Relaxed structures from a DFT study of these cases:
- MoO2Br2 adsorbed on bare C54-TiSi2(001)
- the reaction MoO2Br2 → MoO2* + Br* + Br* (in which further bonds part too) on bare C54-TiSi2(001)
- the reaction MoO2Br2 → MoOBr2* + O* on bare C54-TiSi2(001)

They can include metastable forms and reference structures, such as a clean host or a free molecule. Learned potentials proposed many of the starting structures, and made any amorphous part.

A slab (Br2MoO2Si64Ti32), relaxed in r2SCAN+rVV10 with the first 48 atoms held:
101
Lattice="12.5473 0 0 -1.763 12.492 0 0 0 25" pbc="T T F"
Si 4.962 0.254 6
Ti 2.242 0.781 6
Si 12.07 1.307 6
Si 9.447 1.816 6
Ti 6.727 2.342 6
Si 4.008 2.869 6
Si 1.384 3.377 6
Ti 11.212 3.904 6
Si 8.493 4.43 6
Si 5.869 4.939 6
Ti 3.15 5.465 6
Si 0.43 5.992 6
Si 10.354 6.5 6
Ti 7.634 7.027 6
Si 4.915 7.553 6
Si 2.292 8.062 6
Ti -0.428 8.588 6
Si 9.4 9.115 6
Si 6.776 9.623 6
Ti 4.057 10.15 6
Si 1.338 10.676 6
Si -1.286 11.184 6
Ti 8.542 11.711 6
Si 5.822 12.238 6
Ti 0 0 8.127
Si 9.828 0.527 8.127
Si 7.204 1.035 8.127
Ti 4.485 1.562 8.127
Si 1.765 2.088 8.127
Si 11.689 2.596 8.127
Ti 8.97 3.123 8.127
Si 6.25 3.65 8.127
Si 3.627 4.158 8.127
Ti 0.907 4.684 8.127
Si 10.735 5.211 8.127
Si 8.112 5.719 8.127
Ti 5.392 6.246 8.127
Si 2.673 6.773 8.127
Si 0.049 7.281 8.127
Ti 9.877 7.808 8.127
Si 7.158 8.334 8.127
Si 4.534 8.842 8.127
Ti 1.814 9.369 8.127
Si -0.905 9.896 8.127
Si 9.019 10.404 8.127
Ti 6.299 10.93 8.127
Si 3.58 11.457 8.127
Si 0.956 11.965 8.127
Ti 10.758 1.561 10.239
Si 1.82 5.737 10.249
Si 5.386 9.878 10.25
Si 3.616 0.43 10.273
Si 0.942 1.025 10.274
Si 8.028 2.098 10.274
Si 5.353 2.693 10.273
Ti 2.692 3.136 10.31
Si -0.006 3.613 10.277
Si 9.926 4.1 10.282
Ti 7.21 4.691 10.255
Si 4.465 5.22 10.338
Ti 11.659 6.239 10.341
Si 8.963 6.751 10.256
Si 6.321 7.253 10.277
Ti 3.603 7.808 10.258
Si 0.885 8.362 10.277
Si 10.791 8.864 10.256
Ti 8.095 9.376 10.34
Si 2.741 10.395 10.338
Ti -0.004 10.924 10.255
Si 9.827 11.515 10.282
Si 7.213 12.002 10.277
Ti 4.514 12.479 10.31
Si 5.863 1.479 12.271
Si 3.108 1.644 12.27
Si 2.205 4.627 12.334
Si 5.002 10.988 12.333
Si 7.71 3.356 12.35
Si -0.348 4.769 12.385
Ti 9.493 5.418 12.371
Si 6.689 6.035 12.374
Ti 1.314 7.044 12.392
Si 11.139 7.748 12.387
Si 8.615 7.868 12.387
Ti 5.892 8.571 12.392
Si 0.518 9.58 12.375
Ti 10.261 10.197 12.371
Si 7.555 10.846 12.385
Si -0.502 12.258 12.35
Si 11.179 0.356 12.45
Ti 8.459 0.822 12.506
Ti 0.511 2.301 12.506
Si 10.338 2.767 12.45
Si 4.041 6.582 12.458
Si 3.165 9.034 12.458
Ti 4.928 3.847 12.699
Ti 2.278 11.767 12.699
Mo 4.485 1.561 14.309
O 4.847 3.452 14.499
O 2.36 12.163 14.5
Br 7.042 0.909 14.883
Br 1.928 2.213 14.882

A slab (Br2MoO2Si64Ti32), relaxed in r2SCAN+rVV10 with the first 48 atoms held:
101
Lattice="12.5473 0 0 -1.763 12.492 0 0 0 25" pbc="T T F"
Si 4.962 0.254 6
Ti 2.242 0.781 6
Si 12.07 1.307 6
Si 9.447 1.816 6
Ti 6.727 2.342 6
Si 4.008 2.869 6
Si 1.384 3.377 6
Ti 11.212 3.904 6
Si 8.493 4.43 6
Si 5.869 4.939 6
Ti 3.15 5.465 6
Si 0.43 5.992 6
Si 10.354 6.5 6
Ti 7.634 7.027 6
Si 4.915 7.553 6
Si 2.292 8.062 6
Ti -0.428 8.588 6
Si 9.4 9.115 6
Si 6.776 9.623 6
Ti 4.057 10.15 6
Si 1.338 10.676 6
Si -1.286 11.184 6
Ti 8.542 11.711 6
Si 5.822 12.238 6
Ti 0 0 8.127
Si 9.828 0.527 8.127
Si 7.204 1.035 8.127
Ti 4.485 1.562 8.127
Si 1.765 2.088 8.127
Si 11.689 2.596 8.127
Ti 8.97 3.123 8.127
Si 6.25 3.65 8.127
Si 3.627 4.158 8.127
Ti 0.907 4.684 8.127
Si 10.735 5.211 8.127
Si 8.112 5.719 8.127
Ti 5.392 6.246 8.127
Si 2.673 6.773 8.127
Si 0.049 7.281 8.127
Ti 9.877 7.808 8.127
Si 7.158 8.334 8.127
Si 4.534 8.842 8.127
Ti 1.814 9.369 8.127
Si -0.905 9.896 8.127
Si 9.019 10.404 8.127
Ti 6.299 10.93 8.127
Si 3.58 11.457 8.127
Si 0.956 11.965 8.127
Si 3.568 0.523 10.244
Ti 8.1 9.378 10.235
Si 2.733 10.414 10.241
Si 0.909 1.054 10.28
Ti 10.747 1.555 10.317
Si 8.045 2.057 10.261
Si 5.431 2.57 10.33
Ti 2.687 3.107 10.303
Si -0.046 3.675 10.273
Si 9.881 4.162 10.263
Ti 7.217 4.669 10.301
Si 4.519 5.109 10.27
Si 1.789 5.817 10.273
Ti 11.624 6.262 10.255
Si 8.939 6.828 10.289
Si 6.321 7.314 10.258
Ti 3.61 7.826 10.299
Si 0.884 8.31 10.3
Si 10.828 8.832 10.279
Si 5.366 9.904 10.315
Ti 0.024 10.924 10.326
Si 9.854 11.441 10.26
Si 7.25 11.919 10.294
Ti 4.526 12.489 10.266
Si 3.264 1.668 12.327
Si 2.11 4.499 12.265
Si 6.726 6.134 12.326
Si 4.186 6.413 12.254
Si 3.107 9.305 12.325
Si 11.276 0.116 12.378
Ti 8.553 0.729 12.407
Si 10.267 3.024 12.392
Si 7.727 3.205 12.36
Si -0.447 4.926 12.356
Ti 9.371 5.494 12.386
Si 11.091 7.568 12.384
Si 8.511 8.167 12.443
Si 0.55 9.49 12.403
Ti 10.376 10.149 12.408
Si 7.626 10.562 12.445
Si 4.979 11.203 12.433
Ti 2.239 11.708 12.377
Si -0.478 12.403 12.388
Si 5.822 1.242 12.453
Ti 0.435 2.4 12.459
Ti 5.809 8.556 12.511
Ti 4.941 3.962 12.669
Ti 1.369 6.947 12.677
Mo 3.165 5.453 14.267
O 4.641 4.219 14.473
O 1.708 6.686 14.484
Br 1.57 3.33 14.846
Br 4.743 7.602 14.877

A slab (Br2MoO2Si64Ti32), relaxed in r2SCAN+rVV10 with the first 48 atoms held:
101
Lattice="12.5473 0 0 -1.763 12.492 0 0 0 25" pbc="T T F"
Si 4.962 0.254 6
Ti 2.242 0.781 6
Si 12.07 1.307 6
Si 9.447 1.816 6
Ti 6.727 2.342 6
Si 4.008 2.869 6
Si 1.384 3.377 6
Ti 11.212 3.904 6
Si 8.493 4.43 6
Si 5.869 4.939 6
Ti 3.15 5.465 6
Si 0.43 5.992 6
Si 10.354 6.5 6
Ti 7.634 7.027 6
Si 4.915 7.553 6
Si 2.292 8.062 6
Ti -0.428 8.588 6
Si 9.4 9.115 6
Si 6.776 9.623 6
Ti 4.057 10.15 6
Si 1.338 10.676 6
Si -1.286 11.184 6
Ti 8.542 11.711 6
Si 5.822 12.238 6
Ti 0 0 8.127
Si 9.828 0.527 8.127
Si 7.204 1.035 8.127
Ti 4.485 1.562 8.127
Si 1.765 2.088 8.127
Si 11.689 2.596 8.127
Ti 8.97 3.123 8.127
Si 6.25 3.65 8.127
Si 3.627 4.158 8.127
Ti 0.907 4.684 8.127
Si 10.735 5.211 8.127
Si 8.112 5.719 8.127
Ti 5.392 6.246 8.127
Si 2.673 6.773 8.127
Si 0.049 7.281 8.127
Ti 9.877 7.808 8.127
Si 7.158 8.334 8.127
Si 4.534 8.842 8.127
Ti 1.814 9.369 8.127
Si -0.905 9.896 8.127
Si 9.019 10.404 8.127
Ti 6.299 10.93 8.127
Si 3.58 11.457 8.127
Si 0.956 11.965 8.127
Si 9.872 4.189 10.238
Ti 11.654 6.261 10.249
Si 0.888 8.332 10.24
Ti 8.06 9.358 10.234
Ti 4.521 12.487 10.245
Si 3.569 0.505 10.271
Si 0.892 1.065 10.277
Ti 10.767 1.582 10.305
Si 8.068 2.037 10.29
Si 5.449 2.526 10.289
Ti 2.716 3.134 10.294
Si -0.016 3.683 10.305
Ti 7.17 4.672 10.346
Si 4.477 5.198 10.261
Si 1.831 5.722 10.255
Si 8.941 6.798 10.272
Si 6.299 7.305 10.256
Ti 3.606 7.814 10.33
Si 10.795 8.839 10.312
Si 5.343 9.955 10.287
Si 2.731 10.441 10.283
Ti 0.013 10.934 10.336
Si 9.88 11.399 10.269
Si 7.251 11.952 10.3
Si 11.142 0.185 12.335
Si 3.244 1.722 12.329
Si 10.28 3.079 12.307
Si 0.523 9.44 12.332
Si 7.607 10.639 12.344
Si 7.7 3.181 12.398
Ti 4.996 3.852 12.359
Si 2.131 4.563 12.36
Si -0.428 5.01 12.428
Ti 9.386 5.487 12.392
Si 6.655 6.194 12.386
Si 4.123 6.313 12.396
Ti 1.39 7.042 12.384
Si 11.206 7.513 12.43
Si 8.574 8.019 12.366
Ti 5.774 8.635 12.375
Si 3.075 9.263 12.375
Si -0.408 12.419 12.368
Si 5.887 1.191 12.484
Ti 0.452 2.344 12.469
Si 4.975 11.311 12.466
Ti 2.225 11.728 12.535
Ti 8.677 0.749 12.577
Ti 10.306 10.204 12.584
O 10.401 0.496 13.889
Mo 10.645 12.409 14.297
O 10.307 10.582 14.42
Br 0.762 11.764 14.931
Br 0.38 2.364 15.038

A slab (Br2MoO2Si64Ti32), relaxed in r2SCAN+rVV10 with the first 48 atoms held:
101
Lattice="12.5473 0 0 -1.763 12.492 0 0 0 25" pbc="T T F"
Si 4.962 0.254 6
Ti 2.242 0.781 6
Si 12.07 1.307 6
Si 9.447 1.816 6
Ti 6.727 2.342 6
Si 4.008 2.869 6
Si 1.384 3.377 6
Ti 11.212 3.904 6
Si 8.493 4.43 6
Si 5.869 4.939 6
Ti 3.15 5.465 6
Si 0.43 5.992 6
Si 10.354 6.5 6
Ti 7.634 7.027 6
Si 4.915 7.553 6
Si 2.292 8.062 6
Ti -0.428 8.588 6
Si 9.4 9.115 6
Si 6.776 9.623 6
Ti 4.057 10.15 6
Si 1.338 10.676 6
Si -1.286 11.184 6
Ti 8.542 11.711 6
Si 5.822 12.238 6
Ti 0 0 8.127
Si 9.828 0.527 8.127
Si 7.204 1.035 8.127
Ti 4.485 1.562 8.127
Si 1.765 2.088 8.127
Si 11.689 2.596 8.127
Ti 8.97 3.123 8.127
Si 6.25 3.65 8.127
Si 3.627 4.158 8.127
Ti 0.907 4.684 8.127
Si 10.735 5.211 8.127
Si 8.112 5.719 8.127
Ti 5.392 6.246 8.127
Si 2.673 6.773 8.127
Si 0.049 7.281 8.127
Ti 9.877 7.808 8.127
Si 7.158 8.334 8.127
Si 4.534 8.842 8.127
Ti 1.814 9.369 8.127
Si -0.905 9.896 8.127
Si 9.019 10.404 8.127
Ti 6.299 10.93 8.127
Si 3.58 11.457 8.127
Si 0.956 11.965 8.127
Ti 6.287 0 10.225
Ti 8.07 9.375 10.231
Si 2.727 10.441 10.235
Ti 0.027 10.934 10.231
Si 9.861 11.42 10.245
Si 3.534 0.568 10.272
Si 0.945 1.02 10.327
Ti 10.759 1.534 10.322
Si 8.066 2.044 10.25
Si 5.42 2.553 10.309
Si -0.09 3.579 10.259
Si 9.915 4.145 10.289
Ti 7.197 4.677 10.338
Si 4.459 5.194 10.281
Si 1.89 5.824 10.274
Ti 11.668 6.202 10.346
Si 8.951 6.826 10.287
Si 6.296 7.326 10.254
Si 0.843 8.353 10.305
Si 10.812 8.827 10.254
Si 5.352 9.932 10.267
Si 7.251 11.93 10.272
Ti 2.684 3.163 10.382
Ti 3.595 7.822 10.37
Si 1.016 4.655 12.094
Si 3.074 9.338 12.333
Si 11.286 0.04 12.353
Ti 8.593 0.727 12.393
Si 5.866 1.231 12.411
Si 10.272 3.034 12.42
Si 7.737 3.123 12.363
Ti 9.244 5.446 12.373
Si 6.772 6.293 12.407
Si 4.35 6.439 12.388
Si 11.008 7.657 12.393
Ti 5.819 8.676 12.383
Si 0.484 9.693 12.393
Ti 10.329 10.118 12.404
Si 7.654 10.635 12.392
Si 5.005 11.247 12.386
Ti 2.266 11.727 12.388
Si -0.401 12.177 12.411
Si 3.385 1.717 12.459
Ti 5.066 3.901 12.481
Si 8.486 8.184 12.455
Ti 0.384 2.167 12.624
Ti 1.188 7.172 12.613
Si 11.624 5.565 13.151
O 3.76 5.236 13.354
Mo 2.55 3.535 13.71
O 1.031 2.626 14.312
Br 1.902 7.387 14.935
Br 4.758 3.186 15.114

A slab (Br2MoO2Si64Ti32), relaxed in r2SCAN+rVV10 with the first 48 atoms held:
101
Lattice="12.5473 0 0 -1.763 12.492 0 0 0 25" pbc="T T F"
Si 4.962 0.254 6
Ti 2.242 0.781 6
Si 12.07 1.307 6
Si 9.447 1.816 6
Ti 6.727 2.342 6
Si 4.008 2.869 6
Si 1.384 3.377 6
Ti 11.212 3.904 6
Si 8.493 4.43 6
Si 5.869 4.939 6
Ti 3.15 5.465 6
Si 0.43 5.992 6
Si 10.354 6.5 6
Ti 7.634 7.027 6
Si 4.915 7.553 6
Si 2.292 8.062 6
Ti -0.428 8.588 6
Si 9.4 9.115 6
Si 6.776 9.623 6
Ti 4.057 10.15 6
Si 1.338 10.676 6
Si -1.286 11.184 6
Ti 8.542 11.711 6
Si 5.822 12.238 6
Ti 0 0 8.127
Si 9.828 0.527 8.127
Si 7.204 1.035 8.127
Ti 4.485 1.562 8.127
Si 1.765 2.088 8.127
Si 11.689 2.596 8.127
Ti 8.97 3.123 8.127
Si 6.25 3.65 8.127
Si 3.627 4.158 8.127
Ti 0.907 4.684 8.127
Si 10.735 5.211 8.127
Si 8.112 5.719 8.127
Ti 5.392 6.246 8.127
Si 2.673 6.773 8.127
Si 0.049 7.281 8.127
Ti 9.877 7.808 8.127
Si 7.158 8.334 8.127
Si 4.534 8.842 8.127
Ti 1.814 9.369 8.127
Si -0.905 9.896 8.127
Si 9.019 10.404 8.127
Ti 6.299 10.93 8.127
Si 3.58 11.457 8.127
Si 0.956 11.965 8.127
Ti 6.241 0.006 10.221
Si 0.901 1.102 10.238
Ti 2.705 3.144 10.244
Ti -0.866 6.241 10.233
Ti 8.126 9.291 10.244
Si 2.717 10.421 10.243
Si 7.196 12.099 10.205
Si 3.569 0.587 10.289
Si 8.037 2.065 10.299
Si 5.442 2.565 10.29
Si -0.03 3.691 10.27
Si 9.897 4.142 10.257
Ti 7.186 4.676 10.324
Si 4.481 5.192 10.257
Si 1.854 5.688 10.28
Si 8.968 6.751 10.259
Si 6.302 7.314 10.285
Ti 3.601 7.81 10.332
Si 0.893 8.328 10.266
Si 10.83 8.803 10.321
Si 5.332 9.92 10.303
Ti 0.026 10.947 10.346
Si 9.825 11.441 10.335
Ti 10.789 1.546 10.393
Si 7.271 10.679 12.028
Si 3.03 9.28 12.344
Si 1.607 0.174 12.354
Si 5.78 1.225 12.42
Ti 0.469 2.455 12.384
Si 10.204 3.019 12.372
Si 7.683 3.209 12.405
Ti 5.031 3.891 12.405
Si 2.289 4.416 12.418
Si -0.422 5.008 12.4
Ti 9.378 5.454 12.377
Si 6.682 6.18 12.396
Si 4.138 6.316 12.384
Ti 1.42 7.004 12.389
Si 11.154 7.416 12.422
Si 0.457 9.417 12.389
Si 4.791 11.316 12.448
Ti 2.223 11.725 12.369
Si 11.754 0.198 12.514
Ti 8.451 0.662 12.523
Si 3.216 2.035 12.511
Si 8.582 7.964 12.509
Ti 5.763 8.633 12.548
Ti 10.147 10.05 12.509
O 8.948 9.022 13.83
O 9.711 11.642 13.823
Mo 7.91 10.77 14.161
Br 8.906 0.602 15.043
Br 6.057 9.109 15.088

A slab (Br2MoO2Si64Ti32), relaxed in r2SCAN+rVV10 with the first 48 atoms held:
101
Lattice="12.5473 0 0 -1.763 12.492 0 0 0 25" pbc="T T F"
Si 4.962 0.254 6
Ti 2.242 0.781 6
Si 12.07 1.307 6
Si 9.447 1.816 6
Ti 6.727 2.342 6
Si 4.008 2.869 6
Si 1.384 3.377 6
Ti 11.212 3.904 6
Si 8.493 4.43 6
Si 5.869 4.939 6
Ti 3.15 5.465 6
Si 0.43 5.992 6
Si 10.354 6.5 6
Ti 7.634 7.027 6
Si 4.915 7.553 6
Si 2.292 8.062 6
Ti -0.428 8.588 6
Si 9.4 9.115 6
Si 6.776 9.623 6
Ti 4.057 10.15 6
Si 1.338 10.676 6
Si -1.286 11.184 6
Ti 8.542 11.711 6
Si 5.822 12.238 6
Ti 0 0 8.127
Si 9.828 0.527 8.127
Si 7.204 1.035 8.127
Ti 4.485 1.562 8.127
Si 1.765 2.088 8.127
Si 11.689 2.596 8.127
Ti 8.97 3.123 8.127
Si 6.25 3.65 8.127
Si 3.627 4.158 8.127
Ti 0.907 4.684 8.127
Si 10.735 5.211 8.127
Si 8.112 5.719 8.127
Ti 5.392 6.246 8.127
Si 2.673 6.773 8.127
Si 0.049 7.281 8.127
Ti 9.877 7.808 8.127
Si 7.158 8.334 8.127
Si 4.534 8.842 8.127
Ti 1.814 9.369 8.127
Si -0.905 9.896 8.127
Si 9.019 10.404 8.127
Ti 6.299 10.93 8.127
Si 3.58 11.457 8.127
Si 0.956 11.965 8.127
Si 0.893 1.085 10.244
Si 5.413 2.604 10.249
Ti 2.683 3.142 10.229
Si 9.899 4.167 10.236
Si 4.46 5.205 10.244
Ti -0.865 6.224 10.208
Si 8.969 6.785 10.244
Si 0.878 8.293 10.245
Si 5.274 9.78 10.219
Si 7.311 12.004 10.23
Si 3.573 0.584 10.322
Ti 10.77 1.569 10.32
Si 8.023 2.116 10.286
Si -0.031 3.688 10.264
Ti 7.187 4.695 10.276
Si 1.852 5.688 10.271
Si 6.323 7.288 10.283
Ti 3.586 7.775 10.283
Si 2.745 10.39 10.308
Si 10.801 8.783 10.366
Ti 8.073 9.403 10.384
Ti 0.044 10.938 10.359
Si 9.831 11.437 10.378
Ti 4.526 12.456 10.377
Si 6.007 10.941 12.053
Si 10.244 3.039 12.336
Si 4.087 6.36 12.347
Si 1.455 0.101 12.388
Ti 8.535 0.787 12.427
Si 5.785 1.57 12.417
Ti 0.436 2.434 12.376
Si 7.684 3.345 12.423
Ti 4.967 3.942 12.382
Si 2.275 4.405 12.394
Si -0.396 4.981 12.376
Ti 9.421 5.461 12.355
Si 6.691 6.062 12.377
Ti 1.423 6.986 12.391
Si 8.548 7.887 12.425
Si 3.193 9.226 12.412
Si 0.654 9.406 12.352
Ti 2.166 11.702 12.409
Si 11.504 0.207 12.464
Si 3.128 2.029 12.489
Si 11.278 7.31 12.453
Ti 5.808 8.504 12.551
Ti 10.424 10.056 12.626
O 10.074 0.09 13.428
Mo 8.075 10.536 13.359
Si 4.502 12.102 13.45
O 9.134 8.812 13.681
Br 6.36 9.162 14.941
Br 10.352 10.96 15.075

A slab (Br2MoO2Si64Ti32, net moment 1.7 μB), relaxed in r2SCAN+rVV10 with the first 48 atoms held:
101
Lattice="12.5473 0 0 -1.763 12.492 0 0 0 25" pbc="T T F"
Si 4.962 0.254 6
Ti 2.242 0.781 6
Si 12.07 1.307 6
Si 9.447 1.816 6
Ti 6.727 2.342 6
Si 4.008 2.869 6
Si 1.384 3.377 6
Ti 11.212 3.904 6
Si 8.493 4.43 6
Si 5.869 4.939 6
Ti 3.15 5.465 6
Si 0.43 5.992 6
Si 10.354 6.5 6
Ti 7.634 7.027 6
Si 4.915 7.553 6
Si 2.292 8.062 6
Ti -0.428 8.588 6
Si 9.4 9.115 6
Si 6.776 9.623 6
Ti 4.057 10.15 6
Si 1.338 10.676 6
Si -1.286 11.184 6
Ti 8.542 11.711 6
Si 5.822 12.238 6
Ti 0 0 8.127
Si 9.828 0.527 8.127
Si 7.204 1.035 8.127
Ti 4.485 1.562 8.127
Si 1.765 2.088 8.127
Si 11.689 2.596 8.127
Ti 8.97 3.123 8.127
Si 6.25 3.65 8.127
Si 3.627 4.158 8.127
Ti 0.907 4.684 8.127
Si 10.735 5.211 8.127
Si 8.112 5.719 8.127
Ti 5.392 6.246 8.127
Si 2.673 6.773 8.127
Si 0.049 7.281 8.127
Ti 9.877 7.808 8.127
Si 7.158 8.334 8.127
Si 4.534 8.842 8.127
Ti 1.814 9.369 8.127
Si -0.905 9.896 8.127
Si 9.019 10.404 8.127
Ti 6.299 10.93 8.127
Si 3.58 11.457 8.127
Si 0.956 11.965 8.127
Si 0.848 1.121 10.235
Si 5.423 2.598 10.247
Si 9.867 4.187 10.237
Ti -0.88 6.245 10.237
Ti 8.088 9.337 10.218
Si 3.585 0.521 10.263
Si 8.056 2.079 10.269
Ti 2.702 3.155 10.271
Si -0.019 3.684 10.344
Ti 7.175 4.684 10.296
Si 4.455 5.223 10.252
Si 1.824 5.741 10.264
Si 8.938 6.803 10.291
Si 6.322 7.288 10.252
Ti 3.586 7.823 10.319
Si 0.871 8.343 10.266
Si 10.821 8.821 10.31
Si 5.364 9.889 10.266
Si 2.755 10.426 10.293
Ti 0.049 10.891 10.275
Si 9.848 11.471 10.344
Si 7.276 11.9 10.341
Ti 4.528 12.49 10.308
Ti 10.763 1.546 10.377
Si -0.219 12.456 12.134
Si 3.295 1.794 12.304
Si 10.388 3.131 12.324
Si 5.821 1.477 12.364
Si 7.759 3.29 12.39
Ti 4.95 3.915 12.368
Si 2.134 4.565 12.369
Ti 9.395 5.492 12.407
Si 6.685 6.105 12.352
Si 4.116 6.372 12.368
Ti 1.371 7.081 12.388
Si 11.26 7.471 12.408
Si 8.558 8.079 12.421
Ti 5.808 8.568 12.398
Si 3.001 9.261 12.391
Si 5.079 11.055 12.371
Ti 8.541 0.762 12.474
Ti 0.487 2.297 12.527
Si -0.402 5.055 12.467
Ti 10.337 10.16 12.496
Si 7.714 10.426 12.45
Ti 2.29 11.772 12.545
Si 0.349 9.537 12.565
Si 11.22 0.103 12.854
O 9.851 0.553 13.751
O -0.7 10.134 13.836
Mo -1.034 12.131 14.247
Br 0.597 2.12 15.107
Br 1.687 11.893 15.057
